Relaxed structures from a DFT study of Ga on Al's site at the threading mixed (a+c) dislocation in AlN (P63mc)

They can include metastable forms and reference structures, such as a clean host or a free molecule. Learned potentials proposed many of the starting structures, and made any amorphous part.

The defect in the perfect supercell (Al335GaN336), relaxed in r2SCAN:
672
Lattice="17.088 -18.8346 0 20.1949 18.8346 0 0 0 9.9566" pbc="T T T"
N 17.088 -17.041 1.944
N 15.534 -14.348 1.885
N 18.642 -14.348 1.886
N 21.75 -14.349 1.884
N 10.873 -11.659 1.884
N 13.979 -11.657 1.884
N 17.088 -11.657 1.884
N 20.197 -11.657 1.884
N 23.303 -11.658 1.884
N 9.32 -8.969 1.884
N 12.427 -8.967 1.884
N 15.534 -8.967 1.884
N 18.642 -8.967 1.884
N 21.749 -8.967 1.884
N 24.856 -8.968 1.884
N 7.768 -6.279 1.884
N 10.874 -6.278 1.884
N 13.981 -6.277 1.883
N 17.088 -6.277 1.883
N 20.195 -6.277 1.883
N 23.302 -6.278 1.883
N 26.409 -6.278 1.883
N 29.515 -6.279 1.884
N 6.215 -3.589 1.884
N 9.321 -3.588 1.884
N 12.428 -3.587 1.884
N 15.535 -3.587 1.884
N 18.642 -3.587 1.883
N 21.748 -3.587 1.883
N 24.855 -3.588 1.883
N 27.961 -3.588 1.884
N 31.068 -3.589 1.884
N 1.555 -0.898 1.885
N 4.662 -0.898 1.884
N 7.769 -0.897 1.884
N 10.875 -0.897 1.884
N 13.982 -0.897 1.884
N 17.088 -0.897 1.884
N 20.195 -0.897 1.884
N 23.301 -0.897 1.884
N 26.408 -0.897 1.884
N 29.514 -0.897 1.884
N 32.62 -0.898 1.884
N 35.728 -0.898 1.886
N 3.109 1.793 1.886
N 6.217 1.794 1.884
N 9.323 1.794 1.884
N 12.429 1.794 1.884
N 15.535 1.794 1.884
N 18.642 1.794 1.884
N 21.748 1.794 1.884
N 24.854 1.794 1.884
N 27.96 1.794 1.884
N 31.066 1.794 1.884
N 34.174 1.793 1.885
N 7.769 4.485 1.884
N 10.875 4.485 1.884
N 13.982 4.484 1.884
N 17.088 4.484 1.884
N 20.195 4.484 1.884
N 23.301 4.484 1.884
N 26.408 4.484 1.884
N 29.514 4.485 1.884
N 32.621 4.485 1.884
N 9.321 7.175 1.884
N 12.428 7.175 1.884
N 15.535 7.175 1.884
N 18.641 7.174 1.884
N 21.748 7.174 1.884
N 24.855 7.175 1.884
N 27.962 7.175 1.884
N 10.874 9.866 1.884
N 13.981 9.865 1.884
N 17.088 9.865 1.884
N 20.195 9.864 1.884
N 23.302 9.865 1.884
N 26.409 9.865 1.884
N 15.534 12.555 1.884
N 18.641 12.555 1.884
N 21.748 12.555 1.884
N 24.856 12.555 1.884
N 17.087 15.244 1.884
N 20.195 15.245 1.884
N 23.303 15.245 1.884
Al 13.98 -15.246 2.473
Al 17.088 -15.238 2.486
Al 20.196 -15.246 2.473
Al 12.427 -12.555 2.473
Al 15.533 -12.553 2.473
Al 18.642 -12.553 2.473
Al 21.75 -12.555 2.473
Al 10.874 -9.865 2.473
Al 13.98 -9.864 2.473
Al 17.088 -9.864 2.473
Al 20.196 -9.864 2.473
Al 23.302 -9.865 2.473
Al 26.409 -9.866 2.473
Al 9.321 -7.175 2.473
Al 12.428 -7.174 2.473
Al 15.535 -7.174 2.473
Al 18.642 -7.174 2.473
Al 21.749 -7.174 2.473
Al 24.855 -7.175 2.473
Al 27.962 -7.175 2.473
Al 4.662 -4.486 2.473
Al 7.768 -4.485 2.473
Al 10.875 -4.484 2.473
Al 13.981 -4.484 2.473
Al 17.088 -4.484 2.473
Al 20.195 -4.484 2.473
Al 23.302 -4.484 2.473
Al 26.408 -4.485 2.473
Al 29.514 -4.485 2.473
Al 3.109 -1.796 2.473
Al 6.216 -1.795 2.473
Al 9.322 -1.794 2.473
Al 12.428 -1.794 2.473
Al 15.535 -1.794 2.473
Al 18.641 -1.793 2.473
Al 21.748 -1.794 2.473
Al 24.855 -1.794 2.473
Al 27.961 -1.794 2.473
Al 31.067 -1.795 2.473
Al 34.173 -1.796 2.473
Al 1.561 0.892 2.486
Al 4.664 0.896 2.473
Al 7.77 0.897 2.473
Al 10.875 0.897 2.473
Al 13.982 0.897 2.473
Al 17.088 0.897 2.473
Al 20.195 0.897 2.473
Al 23.301 0.897 2.473
Al 26.407 0.897 2.473
Al 29.513 0.897 2.473
Al 32.619 0.896 2.473
Al 35.722 0.892 2.486
Al 6.215 3.588 2.473
Al 9.322 3.588 2.473
Al 12.428 3.588 2.473
Al 15.535 3.587 2.473
Al 18.641 3.587 2.473
Al 21.748 3.587 2.473
Al 24.855 3.587 2.473
Al 27.961 3.588 2.473
Al 31.067 3.588 2.473
Al 7.768 6.279 2.473
Al 10.875 6.278 2.473
Al 13.981 6.278 2.473
Al 17.088 6.278 2.473
Al 20.195 6.278 2.473
Al 23.302 6.278 2.473
Al 26.408 6.278 2.473
Al 29.515 6.279 2.473
Al 12.427 8.968 2.473
Al 15.534 8.968 2.473
Al 18.641 8.968 2.473
Al 21.748 8.968 2.473
Al 24.855 8.968 2.473
Al 27.962 8.969 2.473
Al 13.98 11.659 2.473
Al 17.087 11.658 2.473
Al 20.195 11.658 2.473
Al 23.302 11.658 2.473
Al 26.409 11.659 2.473
Al 15.533 14.348 2.473
Al 18.641 14.348 2.473
Al 21.749 14.348 2.473
Al 20.195 17.04 2.474
N 13.979 -15.246 4.372
N 17.088 -15.241 4.383
N 20.197 -15.246 4.372
N 12.426 -12.555 4.373
N 15.534 -12.553 4.372
N 18.643 -12.553 4.372
N 21.75 -12.555 4.373
N 10.874 -9.865 4.373
N 13.98 -9.864 4.373
N 17.088 -9.864 4.373
N 20.196 -9.864 4.373
N 23.302 -9.865 4.373
N 26.409 -9.865 4.373
N 9.321 -7.175 4.373
N 12.428 -7.174 4.373
N 15.535 -7.174 4.373
N 18.642 -7.174 4.373
N 21.749 -7.174 4.373
N 24.855 -7.175 4.373
N 27.962 -7.175 4.373
N 4.662 -4.486 4.373
N 7.768 -4.485 4.373
N 10.875 -4.484 4.373
N 13.981 -4.484 4.373
N 17.088 -4.484 4.373
N 20.195 -4.484 4.373
N 23.302 -4.484 4.373
N 26.408 -4.485 4.373
N 29.514 -4.485 4.373
N 3.109 -1.796 4.373
N 6.216 -1.795 4.373
N 9.322 -1.794 4.373
N 12.428 -1.794 4.373
N 15.535 -1.794 4.373
N 18.641 -1.793 4.373
N 21.748 -1.794 4.373
N 24.855 -1.794 4.373
N 27.961 -1.794 4.373
N 31.067 -1.795 4.373
N 34.173 -1.797 4.372
N 1.558 0.894 4.383
N 4.664 0.896 4.373
N 7.77 0.897 4.373
N 10.875 0.897 4.373
N 13.982 0.897 4.373
N 17.088 0.897 4.373
N 20.195 0.897 4.373
N 23.301 0.897 4.373
N 26.407 0.897 4.373
N 29.513 0.896 4.373
N 32.619 0.896 4.372
N 35.725 0.894 4.383
N 6.216 3.588 4.373
N 9.322 3.588 4.373
N 12.428 3.588 4.373
N 15.535 3.587 4.373
N 18.641 3.587 4.373
N 21.748 3.587 4.373
N 24.855 3.587 4.373
N 27.961 3.588 4.373
N 31.067 3.588 4.373
N 7.768 6.279 4.373
N 10.875 6.278 4.373
N 13.981 6.278 4.373
N 17.088 6.278 4.373
N 20.195 6.278 4.373
N 23.302 6.278 4.373
N 26.408 6.278 4.373
N 29.515 6.279 4.373
N 12.427 8.968 4.373
N 15.534 8.968 4.373
N 18.641 8.968 4.373
N 21.748 8.968 4.373
N 24.855 8.968 4.373
N 27.962 8.969 4.373
N 13.98 11.659 4.373
N 17.087 11.658 4.373
N 20.195 11.658 4.373
N 23.302 11.658 4.373
N 26.409 11.659 4.373
N 15.533 14.348 4.373
N 18.641 14.348 4.373
N 21.749 14.348 4.373
N 20.195 17.039 4.373
Al 17.088 -17.041 4.963
Al 15.531 -14.346 4.963
Al 18.645 -14.346 4.963
Al 21.75 -14.349 4.962
Al 10.873 -11.659 4.962
Al 13.98 -11.657 4.962
Al 17.088 -11.657 4.962
Al 20.196 -11.657 4.962
Al 23.303 -11.659 4.962
Al 9.32 -8.969 4.962
Al 12.427 -8.968 4.962
Al 15.534 -8.967 4.962
Al 18.642 -8.967 4.962
Al 21.749 -8.967 4.962
Al 24.856 -8.968 4.962
Al 7.768 -6.279 4.962
Al 10.874 -6.278 4.962
Al 13.981 -6.277 4.962
Al 17.088 -6.277 4.962
Al 20.195 -6.277 4.962
Al 23.302 -6.278 4.962
Al 26.408 -6.278 4.962
Al 29.515 -6.279 4.962
Al 6.215 -3.588 4.962
Al 9.321 -3.588 4.962
Al 12.428 -3.587 4.962
Al 15.535 -3.587 4.962
Al 18.642 -3.587 4.962
Al 21.748 -3.587 4.962
Al 24.855 -3.588 4.962
Al 27.961 -3.588 4.962
Al 31.068 -3.589 4.962
Al 1.555 -0.902 4.964
Al 4.662 -0.898 4.962
Al 7.769 -0.897 4.962
Al 10.875 -0.897 4.962
Al 13.982 -0.897 4.962
Al 17.088 -0.897 4.962
Al 20.195 -0.897 4.962
Al 23.301 -0.897 4.962
Al 26.408 -0.897 4.962
Al 29.514 -0.897 4.962
Al 32.621 -0.898 4.962
Al 35.728 -0.902 4.963
Al 3.112 1.795 4.963
Al 6.216 1.794 4.962
Al 9.322 1.794 4.962
Al 12.429 1.794 4.962
Al 15.535 1.794 4.962
Al 18.642 1.794 4.962
Al 21.748 1.794 4.962
Al 24.854 1.794 4.962
Al 27.96 1.794 4.962
Al 31.066 1.794 4.962
Al 34.171 1.795 4.963
Al 7.769 4.485 4.962
Al 10.875 4.485 4.962
Al 13.981 4.484 4.962
Al 17.088 4.484 4.962
Al 20.195 4.484 4.962
Al 23.301 4.484 4.962
Al 26.408 4.484 4.962
Al 29.514 4.485 4.962
Al 32.621 4.485 4.962
Al 9.321 7.175 4.962
Al 12.428 7.175 4.962
Al 15.535 7.175 4.962
Al 18.641 7.174 4.962
Al 21.748 7.174 4.962
Al 24.855 7.175 4.962
Al 27.962 7.175 4.962
Al 10.874 9.866 4.962
Al 13.981 9.865 4.962
Al 17.088 9.865 4.962
Al 20.195 9.865 4.962
Al 23.302 9.865 4.962
Al 26.409 9.865 4.962
Al 15.534 12.555 4.962
Al 18.641 12.555 4.962
Al 21.748 12.555 4.962
Al 24.856 12.555 4.962
Al 17.086 15.244 4.962
Al 20.195 15.245 4.963
Al 23.303 15.245 4.962
N 17.088 -17.041 6.864
N 15.53 -14.346 6.86
N 18.646 -14.346 6.86
N 21.751 -14.349 6.862
N 10.873 -11.659 6.862
N 13.979 -11.657 6.862
N 17.088 -11.658 6.862
N 20.197 -11.657 6.862
N 23.303 -11.658 6.862
N 9.32 -8.969 6.862
N 12.427 -8.967 6.862
N 15.534 -8.967 6.862
N 18.642 -8.967 6.862
N 21.749 -8.967 6.862
N 24.856 -8.968 6.862
N 7.768 -6.279 6.862
N 10.874 -6.278 6.862
N 13.981 -6.277 6.862
N 17.088 -6.277 6.862
N 20.195 -6.277 6.862
N 23.302 -6.277 6.862
N 26.409 -6.278 6.862
N 29.515 -6.279 6.862
N 6.215 -3.589 6.862
N 9.322 -3.588 6.862
N 12.428 -3.587 6.862
N 15.535 -3.587 6.862
N 18.642 -3.587 6.862
N 21.748 -3.587 6.862
N 24.855 -3.588 6.862
N 27.961 -3.588 6.862
N 31.068 -3.589 6.862
N 1.555 -0.903 6.86
N 4.662 -0.898 6.862
N 7.769 -0.897 6.862
N 10.875 -0.897 6.862
N 13.982 -0.897 6.862
N 17.088 -0.897 6.862
N 20.195 -0.897 6.862
N 23.301 -0.897 6.862
N 26.408 -0.897 6.862
N 29.514 -0.897 6.862
N 32.621 -0.898 6.862
N 35.728 -0.903 6.86
N 3.112 1.796 6.86
N 6.217 1.794 6.862
N 9.323 1.794 6.862
N 12.429 1.794 6.862
N 15.535 1.794 6.862
N 18.642 1.794 6.862
N 21.748 1.794 6.862
N 24.854 1.794 6.862
N 27.96 1.794 6.862
N 31.066 1.794 6.862
N 34.17 1.796 6.86
N 7.769 4.485 6.862
N 10.875 4.485 6.862
N 13.982 4.484 6.862
N 17.088 4.484 6.862
N 20.195 4.484 6.862
N 23.301 4.484 6.862
N 26.408 4.484 6.862
N 29.514 4.485 6.862
N 32.62 4.486 6.862
N 9.322 7.175 6.862
N 12.428 7.175 6.862
N 15.535 7.175 6.862
N 18.641 7.174 6.862
N 21.748 7.174 6.862
N 24.855 7.175 6.862
N 27.962 7.175 6.862
N 10.874 9.866 6.862
N 13.981 9.865 6.862
N 17.088 9.865 6.862
N 20.195 9.864 6.862
N 23.302 9.865 6.862
N 26.409 9.865 6.862
N 15.534 12.554 6.862
N 18.641 12.554 6.862
N 21.749 12.554 6.862
N 24.856 12.555 6.862
N 17.086 15.244 6.862
N 20.195 15.244 6.863
N 23.303 15.244 6.862
Al 17.088 -15.241 7.442
Al 1.559 0.894 7.442
Al 35.724 0.894 7.442
Al 13.979 -15.246 7.452
Al 20.197 -15.246 7.452
Al 12.426 -12.555 7.451
Al 15.533 -12.553 7.451
Al 18.643 -12.553 7.451
Al 21.75 -12.555 7.451
Al 10.874 -9.865 7.451
Al 13.98 -9.864 7.451
Al 17.088 -9.864 7.451
Al 20.196 -9.863 7.451
Al 23.302 -9.865 7.451
Al 26.409 -9.866 7.451
Al 9.321 -7.175 7.451
Al 12.428 -7.174 7.451
Al 15.535 -7.174 7.451
Al 18.642 -7.174 7.451
Al 21.749 -7.174 7.451
Al 24.855 -7.175 7.451
Al 27.962 -7.175 7.451
Al 4.662 -4.486 7.451
Al 7.768 -4.485 7.451
Al 10.875 -4.484 7.451
Al 13.981 -4.484 7.451
Al 17.088 -4.484 7.451
Al 20.195 -4.484 7.451
Al 23.302 -4.484 7.451
Al 26.408 -4.485 7.451
Al 29.514 -4.485 7.451
Al 3.109 -1.797 7.452
Al 6.216 -1.795 7.451
Al 9.322 -1.794 7.451
Al 12.428 -1.794 7.451
Al 15.535 -1.794 7.451
Al 18.641 -1.793 7.451
Al 21.748 -1.794 7.451
Al 24.855 -1.794 7.451
Al 27.961 -1.794 7.451
Al 31.067 -1.795 7.451
Al 34.174 -1.797 7.452
Al 4.664 0.897 7.452
Al 7.77 0.897 7.451
Al 10.876 0.897 7.451
Al 13.982 0.897 7.451
Al 17.088 0.897 7.451
Al 20.195 0.897 7.451
Al 23.301 0.897 7.451
Al 26.407 0.897 7.451
Al 29.513 0.897 7.451
Al 32.619 0.897 7.451
Al 6.216 3.588 7.451
Al 9.322 3.588 7.451
Al 12.428 3.588 7.451
Al 15.535 3.587 7.451
Al 18.641 3.587 7.451
Al 21.748 3.587 7.451
Al 24.855 3.587 7.451
Al 27.961 3.588 7.451
Al 31.067 3.588 7.451
Al 7.768 6.279 7.451
Al 10.875 6.278 7.451
Al 13.981 6.278 7.451
Al 17.088 6.278 7.451
Al 20.195 6.278 7.451
Al 23.302 6.278 7.451
Al 26.408 6.278 7.451
Al 29.515 6.279 7.451
Al 12.427 8.968 7.451
Al 15.534 8.968 7.451
Al 18.641 8.968 7.451
Al 21.748 8.968 7.451
Al 24.855 8.968 7.451
Al 27.962 8.969 7.451
Al 13.98 11.658 7.451
Al 17.087 11.658 7.451
Al 20.195 11.658 7.451
Al 23.302 11.658 7.451
Al 26.409 11.658 7.451
Al 15.533 14.348 7.451
Al 18.641 14.348 7.451
Al 21.749 14.348 7.451
Al 20.195 17.039 7.452
N 17.088 -15.2 9.335
N 1.594 0.873 9.335
N 35.689 0.874 9.335
N 13.979 -15.246 9.353
N 20.197 -15.246 9.353
N 12.426 -12.555 9.351
N 21.75 -12.554 9.351
N 15.531 -12.548 9.351
N 18.645 -12.548 9.351
N 10.874 -9.865 9.351
N 13.98 -9.862 9.351
N 17.088 -9.862 9.351
N 20.196 -9.862 9.351
N 23.303 -9.864 9.351
N 26.409 -9.866 9.351
N 9.321 -7.175 9.351
N 12.428 -7.174 9.351
N 15.535 -7.173 9.351
N 18.642 -7.173 9.351
N 21.749 -7.173 9.351
N 24.855 -7.175 9.351
N 27.962 -7.176 9.351
N 4.663 -4.488 9.351
N 7.769 -4.485 9.351
N 10.875 -4.484 9.351
N 13.981 -4.484 9.351
N 17.088 -4.484 9.351
N 20.195 -4.484 9.351
N 23.302 -4.484 9.351
N 26.408 -4.485 9.351
N 29.514 -4.486 9.351
N 3.112 -1.801 9.352
N 6.217 -1.795 9.351
N 9.322 -1.794 9.351
N 12.429 -1.794 9.351
N 15.535 -1.794 9.351
N 18.641 -1.793 9.351
N 21.748 -1.794 9.351
N 24.854 -1.794 9.351
N 27.96 -1.794 9.351
N 31.066 -1.795 9.351
N 34.171 -1.801 9.352
N 4.669 0.896 9.352
N 7.771 0.897 9.351
N 10.876 0.897 9.351
N 13.982 0.897 9.351
N 17.088 0.897 9.351
N 20.195 0.897 9.351
N 23.301 0.897 9.351
N 26.407 0.897 9.351
N 29.512 0.896 9.351
N 32.614 0.896 9.351
N 6.216 3.588 9.351
N 9.322 3.588 9.351
N 12.428 3.588 9.351
N 15.535 3.587 9.351
N 18.641 3.587 9.351
N 21.748 3.587 9.351
N 24.855 3.587 9.351
N 27.961 3.588 9.351
N 31.067 3.588 9.351
N 7.768 6.279 9.351
N 10.875 6.278 9.351
N 13.981 6.278 9.351
N 17.088 6.278 9.351
N 20.195 6.278 9.351
N 23.302 6.278 9.351
N 26.408 6.278 9.351
N 29.514 6.279 9.351
N 12.427 8.968 9.351
N 15.534 8.968 9.351
N 18.641 8.968 9.351
N 21.748 8.968 9.351
N 24.855 8.968 9.351
N 27.962 8.969 9.351
N 13.98 11.658 9.351
N 17.087 11.658 9.351
N 20.195 11.658 9.351
N 23.302 11.658 9.351
N 26.41 11.658 9.351
N 15.532 14.347 9.351
N 18.641 14.348 9.351
N 21.749 14.348 9.351
N 20.195 17.039 9.353
Ga 17.088 -17.041 9.949
Al 15.529 -14.341 9.942
Al 18.647 -14.34 9.942
Al 21.751 -14.348 9.94
Al 10.873 -11.658 9.94
Al 13.978 -11.655 9.94
Al 17.088 -11.656 9.94
Al 20.198 -11.655 9.94
Al 23.304 -11.658 9.94
Al 9.32 -8.969 9.94
Al 12.427 -8.967 9.94
Al 15.534 -8.967 9.94
Al 18.642 -8.967 9.94
Al 21.75 -8.967 9.94
Al 24.856 -8.968 9.94
Al 7.768 -6.279 9.94
Al 10.874 -6.278 9.94
Al 13.981 -6.277 9.94
Al 17.088 -6.277 9.94
Al 20.195 -6.277 9.94
Al 23.302 -6.277 9.94
Al 26.409 -6.278 9.94
Al 29.515 -6.279 9.94
Al 6.215 -3.589 9.94
Al 9.322 -3.588 9.94
Al 12.428 -3.587 9.94
Al 15.535 -3.587 9.94
Al 18.642 -3.587 9.94
Al 21.748 -3.587 9.94
Al 24.855 -3.587 9.94
Al 27.961 -3.588 9.94
Al 31.067 -3.589 9.94
Al 1.559 -0.907 9.942
Al 4.663 -0.899 9.94
Al 7.769 -0.897 9.94
Al 10.875 -0.897 9.94
Al 13.982 -0.897 9.94
Al 17.088 -0.897 9.94
Al 20.195 -0.897 9.94
Al 23.301 -0.897 9.94
Al 26.408 -0.897 9.94
Al 29.513 -0.897 9.94
Al 32.619 -0.899 9.94
Al 35.724 -0.907 9.942
Al 3.118 1.794 9.942
Al 6.219 1.794 9.941
Al 9.323 1.794 9.94
Al 12.429 1.794 9.94
Al 15.535 1.794 9.94
Al 18.642 1.794 9.94
Al 21.748 1.794 9.94
Al 24.854 1.794 9.94
Al 27.96 1.794 9.94
Al 31.064 1.794 9.941
Al 34.164 1.794 9.942
Al 7.769 4.485 9.94
Al 10.875 4.485 9.94
Al 13.982 4.484 9.94
Al 17.088 4.484 9.94
Al 20.195 4.484 9.94
Al 23.301 4.484 9.94
Al 26.408 4.484 9.94
Al 29.514 4.485 9.94
Al 32.62 4.486 9.94
Al 9.322 7.175 9.94
Al 12.428 7.175 9.94
Al 15.535 7.174 9.94
Al 18.641 7.174 9.94
Al 21.748 7.174 9.94
Al 24.855 7.175 9.94
Al 27.961 7.175 9.94
Al 10.874 9.866 9.94
Al 13.981 9.865 9.94
Al 17.088 9.864 9.94
Al 20.195 9.864 9.94
Al 23.302 9.864 9.94
Al 26.409 9.865 9.94
Al 15.533 12.554 9.94
Al 18.641 12.554 9.94
Al 21.748 12.554 9.94
Al 24.856 12.554 9.94
Al 17.085 15.242 9.941
Al 20.195 15.244 9.941
Al 23.304 15.242 9.941
